Relaxed structures from a DFT study of an O vacancy near the interface of monoclinic HfO2(001) on amorphous SiO2

They can include metastable forms and reference structures, such as a clean host or a free molecule. Learned potentials proposed many of the starting structures, and made any amorphous part.

A reaction's end (H2Hf50O177Si39), relaxed in r2SCAN:
268
Lattice="11.4649 0 0 0.1224 11.5557 0 0 0 26.6217" pbc="T T T"
O 0.536 4.093 0.042
O 10.499 1.846 0.09
O 2.893 8.657 0.091
O 7.948 8.846 0.098
O 3.459 11.334 0.077
O 1.187 6.743 0.205
O 6.17 4.176 0.287
O 2.793 2.311 0.504
O 9.657 5.313 0.518
O 0.6 9.328 0.516
O 7.462 0.258 0.627
Hf 5.687 11.415 0.685
O 5.47 7.023 0.755
Hf 3.559 6.795 0.955
Hf 10.007 9.033 0.97
Hf 0.791 2.252 1.207
Hf 7.775 4.507 1.229
Hf 9.137 0.801 1.395
Hf 4.748 3.208 1.375
Hf 2.427 10.12 1.544
Hf 0.151 5.599 1.576
O 3.632 4.91 1.74
Hf 6.843 7.999 1.668
O 1.207 0.332 1.76
O 8.322 2.701 1.79
O 5.878 9.74 1.882
O 10.649 7.372 1.99
O 5.5 1.467 2.358
O 10.153 10.708 2.394
O 0.939 3.792 2.53
O 7.773 6.183 2.453
O 3.317 8.378 2.564
O 10.833 1.771 2.724
O 8.634 8.691 2.712
O 6.317 4.043 2.81
O 1.709 6.298 2.804
O 3.891 10.993 2.757
O 3.578 2.878 3.226
O 10.362 5.146 3.231
O 8.175 0.585 3.291
O 1.28 9.765 3.271
O 5.919 7.604 3.493
Hf 0.24 0.03 3.641
Hf 7.173 2.321 3.679
Hf 2.652 4.643 3.684
Hf 9.523 6.997 3.703
Hf 4.867 9.374 3.739
Hf 4.01 1.077 4.019
Hf 10.889 3.377 4.141
Hf 1.806 7.957 4.122
Hf 8.696 10.32 4.091
Hf 6.35 5.709 4.164
O 1.969 0.821 4.386
O 6.683 10.059 4.445
O 8.882 3.092 4.47
O 4.352 5.419 4.462
O 11.259 7.595 4.545
O 5.905 1.336 5.033
O 10.583 10.576 5.037
O 1.346 3.666 5.085
O 8.254 5.954 5.104
O 3.687 8.274 5.154
O 11.179 1.495 5.313
O 4.403 10.752 5.336
O 6.63 3.808 5.376
O 2.1 6.113 5.399
O 8.98 8.412 5.361
O 3.634 2.07 5.899
O 1.403 8.997 5.917
O 8.318 11.286 5.939
O 10.535 4.392 5.959
O 5.993 6.613 6.047
Hf 1.627 1.771 6.26
Hf 8.513 4.083 6.333
Hf 10.885 8.66 6.327
Hf 6.314 10.983 6.29
Hf 3.964 6.389 6.367
Hf 9.94 0.444 6.694
Hf 5.357 2.773 6.71
Hf 3.148 9.681 6.735
Hf 0.812 5.104 6.766
Hf 7.736 7.37 6.778
O 8.943 2.228 7.049
O 2.174 11.475 7.014
O 4.409 4.56 7.123
O 6.743 9.142 7.09
O 11.35 6.898 7.205
O 10.929 10.307 7.639
O 6.258 1.07 7.659
O 1.703 3.387 7.689
O 8.618 5.682 7.752
O 4.047 7.987 7.762
O 0.142 1.333 7.909
O 4.827 10.553 7.927
O 7.053 3.66 7.994
O 2.491 5.955 8.025
O 9.384 8.234 8.023
O 8.9 0.132 8.539
O 4.341 2.465 8.547
O 2.061 9.344 8.511
O 11.238 4.779 8.597
O 6.704 7.061 8.681
Hf 1.142 11.164 8.847
Hf 7.956 1.916 8.884
Hf 5.703 8.834 8.935
Hf 3.38 4.248 8.963
Hf 10.276 6.558 9.053
Hf 4.787 0.63 9.285
Hf 0.234 2.951 9.319
Hf 7.149 5.236 9.432
Hf 2.528 7.586 9.45
Hf 9.416 9.86 9.354
O 2.782 0.303 9.627
O 9.676 2.648 9.658
O 7.43 9.575 9.716
O 5.137 4.916 9.869
O 0.567 7.147 9.908
O 11.309 10.18 10.19
O 6.677 0.871 10.276
O 2.105 3.208 10.28
O 9.004 5.465 10.377
O 4.472 7.764 10.395
O 0.533 1.038 10.495
O 5.171 10.261 10.515
O 7.378 3.335 10.574
O 2.874 5.642 10.626
O 9.738 7.973 10.721
O 4.419 1.624 11.094
O 2.137 8.853 11.114
O 11.335 3.948 11.192
O 8.997 10.985 11.16
Hf 2.393 1.257 11.468
Hf 9.311 3.639 11.524
O 6.753 6.132 11.509
Hf 4.755 5.961 11.622
Hf 7.088 10.452 11.618
Hf 0.152 8.264 11.729
Hf 6.246 2.186 11.848
Hf 10.818 11.531 11.759
Hf 3.871 9.503 11.901
H 9.962 1.841 11.973
Hf 1.612 4.617 12.021
Hf 8.461 7.022 12.349
O 2.983 11.173 12.332
O 7.556 8.755 12.362
O 5.137 3.833 12.576
O 1.505 6.874 12.578
O 11.021 9.839 12.711
O 2.611 2.904 12.804
O 7.183 0.593 12.985
O 7.989 2.843 13.012
O 9.388 4.965 13.035
O 4.038 7.748 12.998
O 5.447 10.482 13.095
O 0.58 0.678 13.19
O 10.521 7.086 13.184
O 3.36 5.412 13.26
Si 4.048 3.078 13.558
O 0.503 4.769 13.637
Si 2.766 6.897 13.59
O 4.82 1.575 13.65
H 9.555 0.843 13.828
Si 8.252 1.492 13.884
Si 10.617 5.582 13.919
Si 5.03 0.012 14.265
O 8.044 6.892 14.318
O 1.579 9.804 14.264
Si 0.786 11.262 14.475
O 3.885 10.991 15.041
O 3.794 3.475 15.062
O 2.341 7.401 15.072
O 10.8 10.954 15.164
O 6.072 0.178 15.484
O 7.969 1.792 15.457
O 10.419 5.377 15.517
Si 1.607 8.777 15.536
O 8.957 9.044 15.536
O 1.51 0.418 15.687
Si 8.175 7.619 15.733
O 11.53 8.561 15.953
Si 10.341 9.677 16.048
Si 2.878 11.119 16.282
Si 6.699 1.361 16.385
O 6.713 7.865 16.362
Si 4.407 3.565 16.538
O 5.75 2.659 16.603
O 2.41 9.604 16.691
O 4.65 5.138 16.781
O 8.934 6.812 16.95
Si 10.196 5.813 17.058
O 3.419 0.347 17.517
O 3.275 3.01 17.542
O 11.511 6.575 17.614
O 4.515 7.698 17.625
O 10.169 10.164 17.565
Si 6.029 8.293 17.746
O 7.067 0.764 17.836
Si 4.117 6.152 17.927
O 6.227 9.88 17.88
O 2.537 6.016 18.106
O 9.971 4.623 18.18
Si 2.98 1.661 18.371
O 1.415 1.543 18.713
Si 1.125 6.356 18.786
Si 6.927 11.019 18.789
O 6.621 7.655 19.13
Si 9.969 10.496 19.118
O 4.894 5.668 19.261
O 8.37 10.599 19.412
O 10.618 0.311 19.47
O 3.927 1.712 19.664
Si 10.662 4.335 19.651
O 0.612 5.126 19.701
O 1.272 7.691 19.664
Si 0.278 1.394 19.859
O 10.947 2.784 19.952
Si 6.098 6.418 20.029
O 10.666 9.329 20.006
O 5.842 11.291 19.955
O 7.332 5.427 20.293
Si 0.67 8.888 20.537
O 1.742 10.117 20.479
Si 4.739 0.778 20.698
O 9.755 4.845 20.893
O 1.058 0.978 21.239
O 5.772 1.724 21.49
Si 8.291 5 21.523
O 5.459 6.835 21.471
O 3.58 0.03 21.581
Si 2.109 11.238 21.609
O 5.201 4.211 21.985
O 7.722 3.577 22.116
O 0.535 8.438 22.089
Si 6.216 3.001 22.352
Si 5.026 5.719 22.563
O 8.273 6.18 22.662
O 3.537 5.854 23.11
O 1.662 10.604 23.052
Si 0.717 9.311 23.434
O 6.059 2.473 23.884
O 5.995 5.848 23.854
Si 7.396 6.611 23.976
O 10.74 9.777 23.97
O 7.129 8.178 24.239
O 10.147 0.693 24.314
O 11.234 2.991 24.404
O 1.719 4.673 24.358
O 8.264 10.442 24.502
O 3.537 1.444 24.579
Si 3.224 5.186 24.563
O 1.336 8.395 24.607
O 10.723 5.515 24.745
Si 9.798 10.771 24.802
Si 4.816 2.44 24.894
O 4.155 3.903 24.93
Si 0.336 4.363 25.053
Si 11.098 1.615 25.192
O 8.158 6.034 25.291
Si 7.271 9.421 25.289
O 1.135 1.082 25.66
O 3.455 6.231 25.714
O 5.937 10.199 25.72
Si 9.698 6.227 25.767
Si 2.768 1.105 25.969
O 10.152 7.736 26
Si 1.391 8.228 26.203
O 5.231 1.839 26.363
O 9.976 10.781 26.42

A reaction's end (H2Hf50O177Si39), relaxed in HSE06:
268
Lattice="11.4649 0 0 0.1224 11.5557 0 0 0 26.6217" pbc="T T T"
O 0.527 4.087 0.05
O 10.498 1.834 0.101
O 2.879 8.653 0.091
O 7.94 8.844 0.096
O 3.453 11.33 0.092
O 1.184 6.743 0.214
O 6.148 4.158 0.301
O 2.78 2.304 0.511
O 9.638 5.302 0.523
O 0.59 9.314 0.514
O 7.458 0.266 0.612
Hf 5.691 11.413 0.663
O 5.453 7.026 0.752
Hf 3.544 6.791 0.942
Hf 9.996 9.025 0.966
Hf 0.782 2.241 1.218
Hf 7.75 4.5 1.236
Hf 9.122 0.802 1.402
Hf 4.721 3.202 1.387
Hf 0.126 5.594 1.581
Hf 2.405 10.108 1.552
Hf 6.817 8.007 1.667
O 1.193 0.325 1.779
O 8.307 2.699 1.806
O 3.609 4.912 1.756
O 5.844 9.744 1.878
O 10.626 7.362 1.998
O 5.467 1.46 2.36
O 7.739 6.181 2.449
O 10.124 10.704 2.395
O 0.905 3.784 2.54
O 3.279 8.366 2.566
O 10.819 1.756 2.736
O 8.612 8.683 2.709
O 6.298 4.032 2.815
O 1.668 6.28 2.824
O 3.848 10.973 2.787
O 3.54 2.865 3.226
O 10.324 5.128 3.225
O 8.14 0.573 3.277
O 1.245 9.75 3.271
O 5.886 7.598 3.482
Hf 0.212 0.012 3.651
Hf 7.139 2.304 3.678
Hf 2.615 4.63 3.692
Hf 9.491 6.983 3.699
Hf 4.831 9.362 3.742
Hf 3.966 1.065 4.027
Hf 1.764 7.943 4.128
Hf 8.661 10.315 4.093
Hf 10.856 3.365 4.151
Hf 6.309 5.704 4.16
O 1.931 0.803 4.41
O 6.649 10.052 4.45
O 8.852 3.05 4.499
O 4.314 5.407 4.47
O 11.219 7.58 4.559
O 5.857 1.333 5.032
O 10.541 10.566 5.047
O 1.302 3.65 5.101
O 8.209 5.949 5.097
O 3.637 8.268 5.155
O 11.151 1.481 5.339
O 4.373 10.737 5.346
O 6.599 3.794 5.369
O 2.061 6.089 5.41
O 8.947 8.404 5.357
O 3.591 2.055 5.903
O 10.493 4.402 5.944
O 1.36 8.981 5.922
O 8.278 11.319 5.917
O 5.95 6.609 6.033
Hf 1.591 1.745 6.284
Hf 8.478 4.074 6.327
Hf 10.846 8.645 6.331
Hf 6.277 10.985 6.287
Hf 3.923 6.376 6.365
Hf 9.899 0.435 6.713
Hf 5.313 2.772 6.708
Hf 3.099 9.677 6.745
Hf 0.768 5.072 6.782
Hf 7.69 7.371 6.769
O 2.118 11.455 7.042
O 8.976 2.26 7.133
O 4.36 4.551 7.132
O 6.705 9.146 7.085
O 11.314 6.87 7.218
O 6.21 1.073 7.656
O 1.645 3.363 7.714
O 8.558 5.679 7.736
O 10.879 10.297 7.651
O 3.99 7.974 7.758
O 4.784 10.546 7.925
O 0.098 1.299 7.96
O 7.014 3.645 7.963
O 2.442 5.927 8.032
O 9.352 8.215 8.013
O 8.819 0.101 8.513
O 4.288 2.459 8.54
O 2.018 9.325 8.522
O 11.136 4.707 8.608
O 6.644 7.058 8.645
Hf 7.905 1.895 8.891
Hf 5.658 8.831 8.922
Hf 1.078 11.125 8.896
Hf 3.315 4.224 8.966
Hf 10.234 6.543 9.028
Hf 4.717 0.628 9.291
Hf 0.166 2.891 9.371
Hf 7.061 5.228 9.387
Hf 2.491 7.561 9.447
Hf 9.376 9.852 9.361
O 2.709 0.312 9.64
O 7.386 9.532 9.714
O 5.075 4.934 9.842
O 9.632 2.439 9.884
O 0.526 7.098 9.903
O 11.255 10.121 10.216
O 6.622 0.861 10.251
O 2.02 3.188 10.304
O 8.929 5.447 10.331
O 4.427 7.753 10.381
O 7.297 3.356 10.499
O 5.126 10.248 10.501
O 0.452 0.99 10.587
O 2.83 5.607 10.635
O 9.695 7.918 10.721
O 4.37 1.611 11.086
O 2.097 8.803 11.113
O 8.961 10.944 11.128
O 11.255 3.888 11.238
Hf 2.344 1.23 11.502
Hf 9.218 3.772 11.453
O 6.718 6.136 11.509
Hf 4.721 5.941 11.619
Hf 7.039 10.442 11.595
Hf 0.116 8.214 11.7
Hf 6.235 2.159 11.84
Hf 3.841 9.475 11.888
Hf 10.743 11.463 11.908
Hf 1.572 4.591 12.046
O 2.94 11.129 12.307
Hf 8.404 7.053 12.398
O 7.51 8.766 12.397
O 5.127 3.84 12.539
O 1.463 6.834 12.579
O 11.008 9.775 12.738
O 8.073 2.72 12.808
O 2.603 2.897 12.828
O 7.136 0.55 12.896
O 4.009 7.7 12.967
O 9.298 4.979 13.052
O 5.388 10.454 13.082
O 0.595 0.69 13.226
O 10.484 7.06 13.174
O 3.312 5.383 13.259
Si 4.06 3.087 13.54
Si 8.541 1.29 13.579
O 4.833 1.585 13.603
O 0.429 4.744 13.629
Si 2.732 6.875 13.578
Si 10.553 5.564 13.925
Si 5.057 0.027 14.231
O 1.593 9.861 14.294
O 8.065 6.917 14.37
Si 0.806 11.31 14.536
O 3.912 3.505 15.048
O 2.333 7.425 15.043
O 10.796 10.986 15.149
O 3.899 11.109 15.055
O 8.196 1.6 15.193
O 6.136 0.17 15.404
O 10.373 5.346 15.52
Si 1.636 8.808 15.536
O 8.99 9.063 15.566
O 1.514 0.426 15.772
Si 8.232 7.633 15.786
O 0.103 8.606 15.976
Si 10.372 9.713 16.054
Si 6.925 1.34 16.181
H 10.564 2.474 16.324
Si 2.916 11.135 16.314
H 11.289 2.331 16.408
O 6.023 2.698 16.392
O 6.778 7.842 16.429
Si 4.641 3.553 16.477
O 2.488 9.598 16.675
O 4.799 5.129 16.785
O 9.032 6.851 16.988
Si 10.251 5.8 17.066
O 3.564 2.944 17.504
O 0.17 6.492 17.535
O 3.432 0.306 17.593
O 10.232 10.208 17.563
O 7.231 0.757 17.665
O 4.588 7.684 17.664
Si 6.093 8.301 17.798
Si 4.216 6.122 17.931
O 6.334 9.883 17.892
O 2.636 5.978 18.129
O 10.009 4.652 18.225
Si 3.097 1.686 18.38
O 1.52 1.715 18.695
Si 7.045 11.088 18.703
Si 1.203 6.338 18.758
Si 10.063 10.566 19.108
O 6.667 7.673 19.192
O 4.986 5.639 19.265
O 10.763 0.359 19.415
O 8.47 10.708 19.396
O 1.29 7.701 19.601
O 3.978 1.744 19.714
Si 10.715 4.355 19.687
O 0.657 5.157 19.716
Si 0.399 1.453 19.837
O 5.957 11.41 19.849
O 11.026 2.812 19.997
O 10.737 9.393 20.003
Si 6.151 6.414 20.058
O 7.388 5.433 20.328
Si 0.73 8.893 20.507
O 1.835 10.089 20.453
Si 4.828 0.786 20.686
O 9.802 4.843 20.934
O 1.195 0.971 21.185
O 5.838 1.703 21.535
O 5.473 6.815 21.483
O 3.813 11.525 21.542
Si 8.335 4.997 21.558
Si 2.211 11.212 21.573
O 5.234 4.19 21.994
O 0.586 8.44 22.06
O 7.757 3.581 22.156
Si 6.255 2.994 22.381
Si 5.038 5.695 22.565
O 8.299 6.178 22.692
O 1.728 10.591 23.013
O 3.545 5.822 23.101
Si 0.761 9.318 23.404
O 6.065 2.479 23.914
O 6.002 5.837 23.856
O 10.788 9.805 23.934
Si 7.396 6.604 23.984
O 7.122 8.168 24.243
O 10.145 0.692 24.324
O 11.238 2.981 24.416
O 1.705 4.679 24.359
O 8.292 10.406 24.48
O 3.532 1.433 24.588
Si 3.214 5.176 24.555
O 1.341 8.405 24.602
O 10.707 5.496 24.756
Si 9.82 10.757 24.787
Si 4.806 2.435 24.901
O 4.134 3.89 24.93
Si 0.33 4.356 25.062
Si 11.098 1.608 25.204
O 8.146 6.031 25.306
Si 7.282 9.415 25.279
O 1.133 1.077 25.676
O 3.444 6.221 25.705
O 5.955 10.205 25.701
Si 9.686 6.214 25.774
Si 2.768 1.1 25.98
O 10.146 7.718 26.007
Si 1.382 8.222 26.197
O 5.205 1.833 26.371
O 9.978 10.758 26.405

A reaction's end (H2Hf50O177Si39), relaxed in HSE06:
268
Lattice="11.4649 0 0 0.1224 11.5557 0 0 0 26.6217" pbc="T T T"
O 0.535 4.085 0.046
O 10.513 1.832 0.096
O 2.898 8.651 0.092
O 7.958 8.834 0.085
O 3.472 11.333 0.083
O 1.204 6.739 0.22
O 6.189 4.159 0.298
O 2.805 2.308 0.508
O 9.65 5.308 0.503
O 0.61 9.318 0.517
O 7.475 0.259 0.622
Hf 5.709 11.41 0.67
O 5.476 7.024 0.752
Hf 3.568 6.792 0.952
Hf 10.018 9.023 0.965
Hf 0.804 2.244 1.208
Hf 7.786 4.495 1.242
Hf 9.147 0.795 1.4
Hf 4.758 3.203 1.381
Hf 2.435 10.114 1.547
Hf 0.152 5.595 1.577
Hf 6.847 7.998 1.662
O 1.22 0.327 1.765
O 8.336 2.692 1.801
O 3.649 4.911 1.751
O 5.884 9.739 1.878
O 10.652 7.362 1.992
O 5.504 1.463 2.357
O 10.158 10.702 2.395
O 0.941 3.788 2.53
O 7.774 6.18 2.452
O 3.317 8.373 2.564
O 10.849 1.762 2.723
O 8.643 8.682 2.704
O 6.333 4.033 2.816
O 1.709 6.285 2.808
O 3.894 10.98 2.768
O 3.585 2.871 3.221
O 10.361 5.135 3.221
O 8.182 0.575 3.287
O 1.288 9.76 3.268
O 5.923 7.598 3.481
Hf 0.25 0.021 3.64
Hf 7.184 2.31 3.679
Hf 2.661 4.636 3.68
Hf 9.529 6.988 3.699
Hf 4.874 9.366 3.734
Hf 4.014 1.07 4.019
Hf 10.896 3.369 4.141
Hf 1.808 7.948 4.122
Hf 8.703 10.311 4.09
Hf 6.354 5.706 4.163
O 1.976 0.818 4.388
O 6.691 10.049 4.447
O 8.891 3.081 4.475
O 4.359 5.412 4.466
O 11.263 7.589 4.546
O 5.908 1.334 5.032
O 10.586 10.574 5.035
O 1.348 3.662 5.083
O 8.255 5.952 5.102
O 3.688 8.273 5.151
O 11.191 1.488 5.311
O 4.419 10.743 5.335
O 6.644 3.802 5.374
O 2.112 6.106 5.394
O 8.992 8.405 5.355
O 3.643 2.066 5.893
O 10.542 4.393 5.947
O 1.411 8.988 5.913
O 8.326 11.287 5.928
O 6 6.617 6.036
Hf 1.637 1.768 6.255
Hf 8.524 4.08 6.327
Hf 10.895 8.658 6.323
Hf 6.326 10.98 6.282
Hf 3.974 6.389 6.359
Hf 9.947 0.442 6.693
Hf 5.365 2.775 6.707
Hf 3.154 9.681 6.732
Hf 0.818 5.103 6.763
Hf 7.742 7.371 6.776
O 2.176 11.468 7.006
O 8.957 2.227 7.052
O 4.42 4.56 7.12
O 6.758 9.145 7.094
O 11.357 6.894 7.204
O 10.934 10.307 7.633
O 6.264 1.069 7.656
O 1.707 3.386 7.684
O 8.618 5.684 7.744
O 4.051 7.988 7.756
O 0.155 1.328 7.906
O 4.842 10.549 7.921
O 7.069 3.654 7.987
O 2.504 5.95 8.016
O 9.396 8.231 8.019
O 8.903 0.125 8.529
O 4.356 2.467 8.537
O 2.073 9.346 8.508
O 11.24 4.771 8.583
O 6.71 7.061 8.667
Hf 1.15 11.16 8.839
Hf 7.966 1.911 8.877
Hf 5.713 8.833 8.93
Hf 3.392 4.247 8.951
Hf 10.282 6.55 9.044
Hf 4.802 0.628 9.274
Hf 0.238 2.948 9.314
Hf 7.157 5.236 9.424
Hf 2.531 7.582 9.442
Hf 9.419 9.857 9.355
O 2.795 0.322 9.6
O 9.686 2.634 9.66
O 7.435 9.57 9.728
O 5.146 4.923 9.859
O 0.573 7.136 9.904
O 11.311 10.185 10.176
O 6.685 0.875 10.277
O 2.107 3.219 10.271
O 9.01 5.453 10.36
O 4.473 7.774 10.384
O 0.553 1.037 10.498
O 5.181 10.264 10.513
O 7.392 3.335 10.561
O 2.888 5.643 10.617
O 9.748 7.96 10.718
O 4.433 1.633 11.073
O 2.139 8.832 11.106
O 11.34 3.945 11.177
O 9.009 10.977 11.16
Hf 2.425 1.273 11.434
Hf 9.319 3.636 11.511
O 6.762 6.145 11.49
Hf 4.764 5.966 11.607
Hf 7.099 10.454 11.622
Hf 0.155 8.248 11.722
Hf 6.255 2.196 11.843
Hf 10.836 11.524 11.757
Hf 3.867 9.509 11.887
H 9.955 1.828 11.983
Hf 1.613 4.62 12.009
O 2.948 11.168 12.285
Hf 8.456 7.025 12.363
O 7.56 8.762 12.379
O 5.146 3.859 12.553
O 1.506 6.855 12.575
O 11.04 9.827 12.693
O 2.625 2.913 12.789
O 7.186 0.598 12.987
O 7.987 2.846 13
O 9.385 4.967 13.019
O 4.036 7.741 12.976
O 5.422 10.507 13.094
O 0.524 0.661 13.236
O 3.367 5.405 13.25
O 10.519 7.077 13.191
Si 4.058 3.12 13.541
O 4.854 1.623 13.615
O 0.497 4.756 13.618
Si 2.772 6.89 13.578
H 9.556 0.879 13.872
Si 8.244 1.507 13.89
Si 10.616 5.566 13.908
Si 5.018 0.061 14.243
O 8.013 6.86 14.319
O 1.565 9.799 14.277
Si 0.723 11.225 14.498
O 3.815 11.155 14.987
O 3.815 3.482 15.054
O 2.36 7.4 15.055
O 10.734 10.878 15.158
O 6.041 0.19 15.479
O 7.928 1.816 15.452
O 10.424 5.343 15.504
Si 1.649 8.778 15.544
O 9.001 8.918 15.605
O 1.403 0.366 15.749
Si 8.154 7.533 15.758
O 0.134 8.566 16.035
Si 10.354 9.618 16.095
Si 2.851 11.149 16.265
Si 6.675 1.365 16.387
O 6.702 7.843 16.377
Si 4.391 3.565 16.545
O 5.726 2.655 16.634
O 2.511 9.599 16.652
O 4.622 5.135 16.798
O 8.854 6.654 16.954
Si 10.164 5.723 17.052
O 3.381 0.364 17.51
O 3.246 3.012 17.532
O 11.438 6.531 17.63
O 4.499 7.691 17.63
O 10.164 10.139 17.595
O 7.059 0.746 17.821
Si 6.013 8.277 17.754
Si 4.078 6.155 17.934
O 6.227 9.86 17.891
O 2.494 6.036 18.09
O 9.981 4.515 18.157
Si 2.955 1.67 18.372
O 1.397 1.559 18.732
Si 1.077 6.332 18.78
Si 6.919 11.012 18.785
O 6.596 7.633 19.135
Si 9.956 10.489 19.14
O 4.837 5.673 19.275
O 8.359 10.604 19.419
O 10.61 0.302 19.474
Si 10.65 4.289 19.647
O 3.91 1.708 19.657
O 0.596 5.087 19.689
O 1.205 7.662 19.665
Si 0.27 1.375 19.879
O 5.835 11.298 19.942
O 10.937 2.757 20.013
Si 6.061 6.402 20.029
O 10.64 9.333 20.046
O 7.284 5.396 20.277
O 1.734 10.072 20.483
Si 0.643 8.863 20.552
Si 4.725 0.773 20.686
O 9.72 4.839 20.85
O 1.054 0.933 21.243
O 5.746 1.721 21.486
Si 8.263 4.985 21.494
O 5.44 6.827 21.473
O 3.575 0.004 21.558
Si 2.111 11.197 21.603
O 5.199 4.206 22.001
O 7.711 3.562 22.099
O 0.524 8.41 22.102
Si 6.208 2.989 22.347
Si 5.022 5.715 22.571
O 8.255 6.172 22.621
O 1.679 10.566 23.047
O 3.534 5.843 23.119
Si 0.724 9.288 23.438
O 5.998 5.865 23.85
O 6.061 2.455 23.877
Si 7.405 6.615 23.946
O 10.756 9.771 23.975
O 7.149 8.182 24.217
O 10.168 0.682 24.32
O 11.234 2.983 24.412
O 1.732 4.64 24.367
O 8.281 10.437 24.495
O 3.543 1.438 24.584
Si 3.23 5.169 24.568
O 1.341 8.38 24.615
O 10.746 5.51 24.745
Si 9.812 10.764 24.802
Si 4.824 2.43 24.892
O 4.172 3.894 24.927
Si 0.344 4.35 25.057
Si 11.111 1.608 25.2
O 8.183 6.038 25.246
Si 7.288 9.414 25.277
O 1.151 1.09 25.672
O 3.454 6.209 25.721
O 5.958 10.192 25.711
Si 9.708 6.22 25.753
Si 2.786 1.105 25.977
O 10.169 7.72 26.007
Si 1.398 8.218 26.209
O 5.233 1.832 26.361
O 9.982 10.768 26.418
